Relaxed structures from a DFT study of gaseous ZnEt(NH2); name: amido(ethyl)zinc

They can include metastable forms and fragments. An ion may have rearranged or come apart. Learned potentials proposed many of the starting structures.

The neutral form of ZnEt(NH2) (2 C, 7 H, 1 N and 1 Zn atoms, singlet), relaxed in ωB97X-D3(BJ):
11
pbc="F F F"
Zn 0.123 -0.212 1.069
C -0.268 0.282 -1.796
C 0.483 0.784 -0.554
H -1.352 0.327 -1.659
H -0.029 0.879 -2.683
H -0.018 -0.757 -2.028
H 0.24 1.837 -0.372
H 1.563 0.762 -0.738
N -0.273 -1.202 2.544
H -0.856 -0.842 3.284
H 0.386 -1.858 2.934

The cation of ZnEt(NH2) (2 C, 7 H, 1 N and 1 Zn atoms, charge +1, doublet), relaxed in ωB97X-D3(BJ):
11
pbc="F F F"
Zn 0.139 -0.152 1.012
C -0.241 0.291 -1.839
C 0.485 0.839 -0.605
H -1.326 0.313 -1.723
H 0.005 0.904 -2.71
H 0.054 -0.734 -2.07
H 0.197 1.873 -0.397
H 1.569 0.83 -0.742
N -0.223 -1.185 2.694
H -0.933 -0.948 3.393
H 0.273 -2.031 2.987
